Relaxed structures: P41212 SiO2(100) on P-4m2 AlInAs2(112) [zincblende (110)]

3 cells of SiO2(100) on 2 of AlInAs2(112), with [011] along [11-1]; the film is strained by −1.1% and −3.4% in the plane and +0.1% along its normal. The learned potential PET-MAD placed the film on the substrate, for up to three pairs of terminations. DFT then relaxed up to 6 Å on each side of the interface, with the rest of the substrate held and the rest of the film rigid, and the same atoms of each slab alone.

The interface (22 Al, 44 As, 22 In, 96 O and 48 Si atoms), relaxed in r2SCAN+rVV10:
232
Lattice="0 8.3105 0 -11.7091 0 0 0 0 56" pbc="T T F"
As -7.4 1.824 7.332
As -1.545 1.824 7.332
As -7.604 6.201 7.506
As -1.749 6.201 7.506
In -6.275 4.046 8.094
In -0.42 4.046 8.094
Al -6.288 8.14 8.138
Al -0.433 8.14 8.138
In -8.762 1.926 9.61
In -2.907 1.926 9.61
Al -8.781 6.101 9.663
Al -2.927 6.101 9.663
As -10.25 8.08 9.656
As -4.395 8.08 9.656
As -10.227 4.103 9.85
As -4.373 4.103 9.85
As -7.334 6.022 11.697
As -1.48 6.022 11.697
Al -5.867 4.028 11.827
Al -0.013 4.028 11.827
In -5.879 8.201 11.833
In -0.025 8.201 11.833
As -7.359 2.053 11.866
As -1.504 2.053 11.866
As -10.245 3.958 13.792
As -4.391 3.958 13.792
Al -8.782 1.97 13.881
Al -2.927 1.97 13.881
In -8.782 6.125 13.881
In -2.927 6.125 13.881
As -10.245 8.292 13.97
As -4.391 8.292 13.97
As -7.318 1.895 15.869
As -1.464 1.895 15.869
In -5.855 4.063 15.958
In 0 4.063 15.958
As -7.318 6.23 16.047
As -1.464 6.23 16.047
Al -5.855 8.218 15.958
Al 0 8.218 15.958
As -10.245 8.144 17.947
As -4.391 8.144 17.947
In -8.782 2.001 18.036
In -2.927 2.001 18.036
Al -8.782 6.156 18.036
Al -2.927 6.156 18.036
As -10.245 4.168 18.125
As -4.391 4.168 18.125
As -7.318 6.081 20.024
As -1.464 6.081 20.024
Al -5.855 4.093 20.113
Al 0 4.093 20.113
In -5.855 8.249 20.113
In 0 8.249 20.113
As -7.318 2.106 20.203
As -1.464 2.106 20.203
As -10.245 4.019 22.102
As -4.391 4.019 22.102
Al -8.782 2.031 22.191
Al -2.927 2.031 22.191
In -8.782 6.187 22.191
In -2.927 6.187 22.191
As -10.245 0.043 22.28
As -4.391 0.043 22.28
Al -0.061 0.022 24.214
As -7.307 1.931 24.23
As -1.584 1.957 24.246
In -0.042 4.055 24.246
In -5.814 4.082 24.29
As -7.258 6.255 24.284
As -1.421 6.288 24.349
Al -5.818 8.259 24.287
As -10.231 8.193 26.085
Al -8.82 6.193 26.16
As -4.392 8.144 26.329
In -8.806 2.077 26.403
As -10.294 4.191 26.392
Al -2.832 6.229 26.358
In -3.012 2.039 26.502
As -4.325 4.326 26.475
Al -6.124 4.63 28.11
As -6.93 2.316 28.325
In -6.17 8.088 28.271
As -1.185 1.801 28.39
As -1.385 5.854 28.391
As -7.933 6.21 28.352
In -11.331 7.874 28.388
Al -11.555 3.932 28.516
O -10.56 3.915 29.918
O -2.108 1.632 29.983
O -5.828 4.641 30.055
O -5.416 7.408 30.068
Si -6.771 3.265 30.444
Si -10.281 0.372 30.567
O -9.289 1.668 30.62
Si -2.2 5.959 30.599
Si -5.288 6.076 30.889
Si -9.603 3.23 30.995
O -8.115 3.906 31.035
O -3.735 5.676 30.989
O -1.761 7.45 30.981
Si -1.484 0.715 31.178
O -11.612 0.966 31.3
O -5.973 2.291 31.442
O -1.504 4.82 31.534
O -9.656 7.499 31.472
O -5.969 6.145 32.359
O -10.118 3.386 32.515
O -2.052 1.067 32.614
Si -5.978 1.625 32.929
O -6.916 0.307 32.958
Si -1.98 4.423 33.047
Si -9.781 7.065 33.021
O -10.882 5.887 33.149
O -3.174 3.34 33.21
O -4.52 1.111 33.378
O -8.346 6.462 33.449
Si -6.846 7.05 33.402
Si -3.069 1.769 33.608
Si -10.88 4.323 33.572
O -0.676 3.768 33.722
O -10.183 0.051 33.901
O -6.418 2.83 33.904
O -2.414 5.75 33.853
O -6.296 6.959 34.917
O -10.252 4.238 35.041
O -2.537 1.484 35.101
Si -10.219 0.626 35.411
Si -6.316 3.396 35.411
Si -2.413 6.166 35.411
O -9.182 1.843 35.608
O -5.279 4.613 35.608
O -1.376 7.383 35.608
O -11.673 1.219 35.78
O -7.77 3.99 35.78
O -3.867 6.76 35.78
Si -1.454 0.643 35.975
Si -9.261 3.413 35.975
Si -5.357 6.183 35.975
O -5.911 2.158 36.36
O -2.008 4.928 36.36
O -9.814 7.698 36.36
O -1.902 0.849 37.508
O -9.708 3.619 37.508
O -5.805 6.389 37.508
Si -5.875 1.664 37.892
Si -1.972 4.435 37.892
Si -9.778 7.205 37.892
O -6.913 0.448 38.091
O -3.01 3.218 38.091
O -10.816 5.988 38.091
O -4.422 1.07 38.26
O -0.519 3.841 38.26
O -8.325 6.611 38.26
Si -2.932 1.647 38.456
Si -10.738 4.417 38.456
Si -6.835 7.188 38.456
O -10.184 0.133 38.84
O -6.281 2.903 38.84
O -2.378 5.673 38.84
O -2.483 1.443 39.989
O -10.289 4.213 39.989
O -6.386 6.984 39.989
Si -10.219 0.626 40.373
Si -6.316 3.396 40.373
Si -2.413 6.166 40.373
O -9.182 1.843 40.569
O -5.279 4.613 40.569
O -1.376 7.383 40.569
O -11.673 1.219 40.741
O -7.77 3.99 40.741
O -3.867 6.76 40.741
Si -1.454 0.643 40.936
Si -9.261 3.413 40.936
Si -5.357 6.183 40.936
O -5.911 2.158 41.321
O -2.008 4.928 41.321
O -9.814 7.698 41.321
O -1.902 0.849 42.469
O -9.708 3.619 42.469
O -5.805 6.389 42.469
Si -5.875 1.664 42.853
Si -1.972 4.435 42.853
Si -9.778 7.205 42.853
O -6.913 0.448 43.052
O -3.01 3.218 43.052
O -10.816 5.988 43.052
O -4.422 1.07 43.221
O -0.519 3.841 43.221
O -8.325 6.611 43.221
Si -2.932 1.647 43.417
Si -10.738 4.417 43.417
Si -6.835 7.188 43.417
O -10.184 0.133 43.801
O -6.281 2.903 43.801
O -2.378 5.673 43.801
O -2.472 1.435 44.956
O -10.278 4.205 44.956
O -6.375 6.975 44.956
Si -10.185 0.594 45.348
Si -6.283 3.364 45.348
Si -2.38 6.134 45.348
O -9.145 1.822 45.528
O -5.242 4.592 45.528
O -1.339 7.362 45.528
O -11.642 1.218 45.711
O -7.739 3.989 45.711
O -3.836 6.759 45.711
Si -1.409 0.617 45.868
Si -9.215 3.387 45.868
Si -5.312 6.158 45.868
O -5.854 2.095 46.238
O -1.95 4.865 46.238
O -9.757 7.635 46.238
O -2.009 0.864 47.381
O -9.815 3.634 47.381
O -5.912 6.404 47.381
Si -3.232 1.745 47.825
Si -11.038 4.516 47.825
Si -7.135 7.286 47.825
Si -6.078 1.889 47.882
Si -2.175 4.659 47.882
Si -9.981 7.429 47.882
O -7.039 0.519 47.96
O -3.136 3.289 47.96
O -10.943 6.059 47.96
O -4.592 1.101 48.239
O -0.689 3.871 48.239
O -8.495 6.641 48.239
O -10.436 0.347 48.656
O -6.533 3.117 48.656
O -2.63 5.888 48.656

The strained slab of P41212 SiO2(100) alone (96 O and 48 Si atoms), relaxed in r2SCAN+rVV10:
144
Lattice="0 8.3105 0 -11.7091 0 0 0 0 32" pbc="T T F"
O -2.73 1.66 6.87
O -10.48 4.498 6.864
O -6.607 7.217 6.857
O -9.206 1.997 7.239
O -5.28 4.754 7.252
O -1.384 7.522 7.257
O -0.042 1.333 7.392
O -7.826 4.093 7.409
O -3.933 6.867 7.405
Si -10.271 0.905 7.552
Si -1.64 0.875 7.584
Si -9.432 3.661 7.582
Si -6.347 3.663 7.558
Si -5.535 6.417 7.582
Si -2.454 6.434 7.559
O -5.94 2.224 8.032
O -2.046 4.994 8.031
O -9.858 7.78 8.031
O -1.805 0.792 9.243
O -9.62 3.559 9.237
O -5.715 6.329 9.238
Si -1.964 4.374 9.549
Si -9.772 7.148 9.545
Si -5.864 1.602 9.55
O -6.922 0.417 9.741
O -3.021 3.188 9.742
O -10.827 5.96 9.74
O -4.406 1.015 9.871
O -0.505 3.788 9.867
O -8.313 6.561 9.862
Si -2.911 1.603 10.088
Si -10.719 4.375 10.085
Si -6.816 7.143 10.085
O -10.165 0.115 10.463
O -6.26 2.884 10.462
O -2.359 5.656 10.462
O -2.52 1.438 11.649
O -10.325 4.208 11.647
O -6.425 6.975 11.647
Si -10.225 0.62 11.999
Si -6.322 3.39 11.999
Si -2.419 6.16 11.999
O -9.188 1.837 12.196
O -5.285 4.607 12.196
O -1.382 7.377 12.196
O -11.679 1.213 12.368
O -7.776 3.983 12.368
O -3.873 6.753 12.368
Si -1.46 0.636 12.563
Si -9.266 3.407 12.563
Si -5.363 6.177 12.563
O -5.917 2.151 12.948
O -2.014 4.922 12.948
O -9.82 7.692 12.948
O -1.908 0.842 14.095
O -9.714 3.612 14.095
O -5.811 6.383 14.095
Si -5.881 1.658 14.48
Si -1.978 4.428 14.48
Si -9.784 7.198 14.48
O -6.919 0.442 14.678
O -3.016 3.212 14.678
O -10.822 5.982 14.678
O -4.428 1.064 14.848
O -0.525 3.834 14.848
O -8.331 6.604 14.848
Si -2.938 1.641 15.044
Si -10.744 4.411 15.044
Si -6.841 7.181 15.044
O -10.19 0.126 15.428
O -6.287 2.896 15.428
O -2.384 5.667 15.428
O -2.489 1.437 16.577
O -10.295 4.207 16.577
O -6.392 6.977 16.577
Si -10.225 0.62 16.96
Si -6.322 3.39 16.96
Si -2.419 6.16 16.96
O -9.188 1.837 17.157
O -5.285 4.607 17.157
O -1.382 7.377 17.157
O -11.679 1.213 17.329
O -7.776 3.983 17.329
O -3.873 6.753 17.329
Si -1.46 0.636 17.524
Si -9.266 3.407 17.524
Si -5.363 6.177 17.524
O -5.917 2.151 17.909
O -2.014 4.922 17.909
O -9.82 7.692 17.909
O -1.908 0.842 19.057
O -9.714 3.612 19.057
O -5.811 6.383 19.057
Si -5.881 1.658 19.441
Si -1.978 4.428 19.441
Si -9.784 7.198 19.441
O -6.919 0.442 19.64
O -3.016 3.212 19.64
O -10.822 5.982 19.64
O -4.428 1.064 19.809
O -0.525 3.834 19.809
O -8.331 6.604 19.809
Si -2.938 1.641 20.005
Si -10.744 4.411 20.005
Si -6.841 7.181 20.005
O -10.19 0.126 20.389
O -6.287 2.896 20.389
O -2.384 5.667 20.389
O -2.478 1.428 21.544
O -10.284 4.198 21.544
O -6.381 6.968 21.544
Si -10.191 0.587 21.936
Si -6.288 3.357 21.936
Si -2.385 6.127 21.936
O -9.151 1.815 22.116
O -5.248 4.586 22.116
O -1.345 7.356 22.116
O -11.648 1.212 22.299
O -7.745 3.982 22.299
O -3.842 6.752 22.299
Si -1.415 0.611 22.456
Si -9.221 3.381 22.456
Si -5.318 6.151 22.456
O -5.859 2.088 22.826
O -1.956 4.858 22.826
O -9.762 7.629 22.826
O -2.015 0.857 23.968
O -9.821 3.627 23.968
O -5.918 6.397 23.968
Si -3.238 1.739 24.413
Si -11.044 4.509 24.413
Si -7.141 7.279 24.413
O -7.045 0.512 24.548
Si -6.084 1.883 24.47
O -3.142 3.283 24.548
Si -2.18 4.653 24.47
O -10.948 6.053 24.548
Si -9.987 7.423 24.47
O -4.598 1.094 24.827
O -0.695 3.865 24.827
O -8.501 6.635 24.827
O -10.442 0.341 25.244
O -6.539 3.111 25.244
O -2.636 5.881 25.244

The interface (22 Al, 44 As, 22 In, 96 O and 48 Si atoms), relaxed in r2SCAN+rVV10:
232
Lattice="0 8.3105 0 -11.7091 0 0 0 0 56" pbc="T T F"
As -7.4 1.824 6.65
As -1.545 1.824 6.65
As -7.604 6.201 6.824
As -1.749 6.201 6.824
In -6.275 4.046 7.412
In -0.42 4.046 7.412
Al -6.288 8.14 7.457
Al -0.433 8.14 7.457
In -8.762 1.926 8.928
In -2.907 1.926 8.928
Al -8.781 6.101 8.981
Al -2.927 6.101 8.981
As -10.25 8.08 8.975
As -4.395 8.08 8.975
As -10.227 4.103 9.168
As -4.373 4.103 9.168
As -7.334 6.022 11.015
As -1.48 6.022 11.015
Al -5.867 4.028 11.145
Al -0.013 4.028 11.145
As -7.359 2.053 11.184
As -1.504 2.053 11.184
In -5.879 8.201 11.151
In -0.025 8.201 11.151
As -10.245 3.958 13.11
As -4.391 3.958 13.11
Al -8.782 1.97 13.199
Al -2.927 1.97 13.199
In -8.782 6.125 13.199
In -2.927 6.125 13.199
As -10.245 8.292 13.288
As -4.391 8.292 13.288
As -7.318 1.895 15.188
As -1.464 1.895 15.188
In -5.855 4.063 15.277
In 0 4.063 15.277
Al -5.855 8.218 15.277
Al 0 8.218 15.277
As -7.318 6.23 15.366
As -1.464 6.23 15.366
As -10.245 8.144 17.265
As -4.391 8.144 17.265
In -8.782 2.001 17.354
In -2.927 2.001 17.354
As -10.245 4.168 17.443
As -4.391 4.168 17.443
Al -8.782 6.156 17.354
Al -2.927 6.156 17.354
As -7.318 6.081 19.343
As -1.464 6.081 19.343
Al -5.855 4.093 19.432
Al 0 4.093 19.432
In -5.855 8.249 19.432
In 0 8.249 19.432
As -7.318 2.106 19.521
As -1.464 2.106 19.521
As -10.245 4.019 21.42
As -4.391 4.019 21.42
Al -8.782 2.031 21.509
Al -2.927 2.031 21.509
In -8.782 6.187 21.509
In -2.927 6.187 21.509
As -10.245 0.043 21.598
As -4.391 0.043 21.598
As -7.381 1.927 23.456
In -5.948 4.088 23.482
As -1.475 1.94 23.607
In -11.675 4.094 23.619
As -1.415 6.27 23.617
Al -11.698 8.266 23.572
Al -5.862 8.301 23.609
As -7.325 6.306 23.761
As -4.387 4.223 25.511
Al -2.965 6.226 25.51
In -8.895 2.025 25.588
As -10.28 8.132 25.596
As -4.371 8.231 25.59
As -10.223 4.274 25.828
Al -8.723 6.205 25.843
In -2.877 2.11 25.906
As -6.96 1.763 27.306
In -0.414 7.994 27.448
Al -5.759 3.943 27.493
Al -0.13 4.747 27.673
As -2.178 6.133 27.752
As -0.974 2.244 27.976
As -7.246 5.881 27.995
In -5.388 7.873 27.995
O -10.892 6.261 28.382
O -8.224 1.88 28.639
O -4.462 3.722 28.59
O -0.083 4.441 29.704
Si -11.079 5.912 29.946
O -8.607 7.842 29.947
Si -8.074 1.061 30.007
Si -4.023 3.491 30.084
Si -1.077 3.186 30.161
Si -8.247 6.28 30.174
Si -5.027 0.585 30.384
O -2.49 3.892 30.436
O -4.124 1.926 30.477
O -6.575 1.052 30.615
O -9.651 5.554 30.579
O -0.246 6.995 30.759
O -9.009 1.872 31.021
O -4.881 4.512 31.013
O -0.492 2.649 31.569
O -7.437 6.009 31.552
O -4.59 8.023 31.687
Si -0.533 7.591 32.255
O -7.456 3.473 32.447
Si -8.568 2.304 32.506
Si -4.458 4.878 32.526
O -2.033 8.186 32.454
O -11.2 0.478 32.557
O -3.305 5.983 32.684
Si -11.381 2.065 32.845
Si -7.253 5.031 32.847
Si -3.511 7.588 32.804
O -9.976 2.833 33.092
O -4.025 3.497 33.216
O -0.264 6.345 33.229
O -8.054 0.972 33.278
O -5.76 5.399 33.312
O -8.111 5.194 34.194
O -0.362 2.232 34.281
O -4.046 7.949 34.294
Si -8.066 0.335 34.762
Si -4.162 3.105 34.762
Si -0.259 5.875 34.762
O -5.199 1.888 34.959
O -1.296 4.659 34.959
O -9.102 7.429 34.959
O -2.709 2.512 35.13
O -10.515 5.282 35.13
O -6.612 8.052 35.13
Si -5.121 0.318 35.326
Si -1.218 3.088 35.326
Si -9.024 5.859 35.326
O -8.47 1.573 35.711
O -4.567 4.343 35.711
O -0.664 7.114 35.711
O -4.673 0.112 36.858
O -0.77 2.882 36.858
O -8.576 5.653 36.858
Si -8.506 2.067 37.243
Si -4.603 4.837 37.243
Si -0.7 7.607 37.243
O -11.372 0.513 37.441
O -7.469 3.283 37.441
O -3.566 6.053 37.441
O -9.96 2.661 37.611
O -6.057 5.431 37.611
O -2.154 8.201 37.611
Si -11.45 2.084 37.807
Si -7.547 4.854 37.807
Si -3.643 7.624 37.807
O -8.101 0.828 38.191
O -4.197 3.599 38.191
O -0.294 6.369 38.191
O -0.189 2.288 39.34
O -7.995 5.058 39.34
O -4.092 7.828 39.34
Si -8.066 0.335 39.723
Si -4.162 3.105 39.723
Si -0.259 5.875 39.723
O -5.199 1.888 39.92
O -1.296 4.659 39.92
O -9.102 7.429 39.92
O -2.709 2.512 40.092
O -10.515 5.282 40.092
O -6.612 8.052 40.092
Si -5.121 0.318 40.287
Si -1.218 3.088 40.287
Si -9.024 5.859 40.287
O -8.47 1.573 40.672
O -4.567 4.343 40.672
O -0.664 7.114 40.672
O -4.673 0.112 41.819
O -0.77 2.882 41.819
O -8.576 5.653 41.819
Si -8.506 2.067 42.204
Si -4.603 4.837 42.204
Si -0.7 7.607 42.204
O -11.372 0.513 42.403
O -7.469 3.283 42.403
O -3.566 6.053 42.403
O -9.96 2.661 42.572
O -6.057 5.431 42.572
O -2.154 8.201 42.572
Si -11.45 2.084 42.768
Si -7.547 4.854 42.768
Si -3.643 7.624 42.768
O -8.101 0.828 43.152
O -4.197 3.599 43.152
O -0.294 6.369 43.152
O -0.195 2.24 44.314
O -8.001 5.01 44.314
O -4.098 7.78 44.314
Si -8.081 0.214 44.627
Si -4.178 2.984 44.627
Si -0.275 5.754 44.627
O -5.271 1.819 44.75
O -1.368 4.589 44.75
O -9.174 7.36 44.75
O -2.729 2.4 45.002
O -10.536 5.17 45.002
O -6.633 7.94 45.002
Si -5.16 0.276 45.237
Si -1.257 3.046 45.237
Si -9.063 5.816 45.237
O -8.488 1.389 45.689
O -4.585 4.159 45.689
O -0.682 6.929 45.689
O -4.751 0.189 46.772
Si -8.677 2.512 46.759
O -0.848 2.959 46.772
Si -4.774 5.282 46.759
O -8.654 5.729 46.772
Si -0.871 8.053 46.759
O -11.367 0.659 47.084
O -7.464 3.429 47.084
O -3.561 6.199 47.084
O -2.249 0.042 47.383
O -10.056 2.812 47.383
O -6.153 5.583 47.383
Si -11.562 2.208 47.863
Si -7.659 4.979 47.863
Si -3.756 7.749 47.863
O -0.169 2.168 49.34
O -7.975 4.938 49.34
O -4.072 7.708 49.34

The strained slab of P41212 SiO2(100) alone (96 O and 48 Si atoms), relaxed in r2SCAN+rVV10:
144
Lattice="0 8.3105 0 -11.7091 0 0 0 0 34.56" pbc="T T F"
O -7.975 0.691 6.767
O -4.101 3.424 6.769
O -0.175 6.233 6.758
Si -7.535 0.848 8.195
Si -3.641 3.603 8.194
Si -11.445 6.386 8.19
O -6.011 1.442 8.619
O -2.108 4.198 8.586
O -9.915 6.985 8.602
O -3.438 2.126 9.111
O -11.249 4.891 9.08
O -7.341 7.664 9.082
Si -4.646 1.167 9.273
O -8.469 1.685 9.292
Si -0.746 3.932 9.254
O -4.554 4.459 9.293
Si -8.549 6.709 9.263
O -0.666 7.225 9.294
O -0.604 2.763 10.307
O -8.41 5.535 10.312
O -4.505 8.296 10.312
Si -8.424 2.103 10.819
Si -4.518 4.872 10.82
Si -0.618 7.643 10.819
O -11.224 0.491 11.11
O -7.322 3.261 11.109
O -3.413 6.026 11.12
O -9.854 2.717 11.296
O -5.95 5.487 11.291
O -2.048 8.257 11.298
Si -11.316 2.066 11.409
Si -7.411 4.836 11.41
Si -3.507 7.602 11.413
O -8.08 0.813 11.746
O -4.179 3.58 11.745
O -0.272 6.354 11.746
O -0.194 2.314 12.883
O -7.997 5.085 12.884
O -4.096 7.855 12.885
Si -8.07 0.336 13.282
Si -4.168 3.107 13.282
Si -0.264 5.877 13.282
O -5.204 1.89 13.479
O -1.301 4.66 13.479
O -9.107 7.43 13.479
O -2.714 2.513 13.65
O -10.52 5.283 13.65
O -6.617 8.053 13.65
Si -5.126 0.32 13.845
Si -1.223 3.09 13.845
Si -9.029 5.86 13.845
O -8.476 1.575 14.23
O -4.572 4.345 14.23
O -0.669 7.115 14.23
O -4.678 0.114 15.378
O -0.775 2.884 15.378
O -8.581 5.654 15.378
Si -8.511 2.068 15.763
Si -4.608 4.838 15.763
Si -0.705 7.608 15.763
O -11.377 0.514 15.961
O -7.474 3.285 15.961
O -3.571 6.055 15.961
O -9.965 2.662 16.13
O -6.062 5.432 16.13
O -2.159 8.203 16.13
Si -11.455 2.085 16.326
Si -7.552 4.856 16.326
Si -3.648 7.626 16.326
O -8.105 0.83 16.711
O -4.202 3.6 16.711
O -0.299 6.37 16.711
O -0.194 2.289 17.859
O -8 5.059 17.859
O -4.097 7.83 17.859
Si -8.07 0.336 18.243
Si -4.168 3.107 18.243
Si -0.264 5.877 18.243
O -5.204 1.89 18.44
O -1.301 4.66 18.44
O -9.107 7.43 18.44
O -2.714 2.513 18.611
O -10.52 5.283 18.611
O -6.617 8.053 18.611
Si -5.126 0.32 18.806
Si -1.223 3.09 18.806
Si -9.029 5.86 18.806
O -8.476 1.575 19.192
O -4.572 4.345 19.192
O -0.669 7.115 19.192
O -4.678 0.114 20.339
O -0.775 2.884 20.339
O -8.581 5.654 20.339
Si -8.511 2.068 20.724
Si -4.608 4.838 20.724
Si -0.705 7.608 20.724
O -11.377 0.514 20.922
O -7.474 3.285 20.922
O -3.571 6.055 20.922
O -9.965 2.662 21.091
O -6.062 5.432 21.091
O -2.159 8.203 21.091
Si -11.455 2.085 21.287
Si -7.552 4.856 21.287
Si -3.648 7.626 21.287
O -8.105 0.83 21.672
O -4.202 3.6 21.672
O -0.299 6.37 21.672
O -0.2 2.241 22.834
O -8.006 5.011 22.834
O -4.103 7.781 22.834
Si -8.086 0.215 23.146
Si -4.183 2.985 23.146
Si -0.28 5.755 23.146
O -5.276 1.82 23.269
O -1.373 4.591 23.269
O -9.179 7.361 23.269
O -2.734 2.401 23.521
O -10.54 5.171 23.521
O -6.637 7.942 23.521
Si -5.165 0.277 23.757
Si -1.262 3.047 23.757
Si -9.068 5.817 23.757
O -8.493 1.39 24.209
O -4.59 4.16 24.209
O -0.687 6.931 24.209
O -4.756 0.191 25.291
Si -8.682 2.514 25.279
O -0.853 2.961 25.291
Si -4.779 5.284 25.279
O -8.659 5.731 25.291
Si -0.876 8.054 25.279
O -11.372 0.66 25.604
O -7.469 3.431 25.604
O -3.566 6.201 25.604
O -2.255 0.044 25.902
O -10.061 2.814 25.902
O -6.158 5.584 25.902
Si -11.567 2.21 26.382
Si -7.663 4.98 26.382
Si -3.76 7.75 26.382
O -0.174 2.169 27.86
O -7.98 4.939 27.86
O -4.077 7.71 27.86
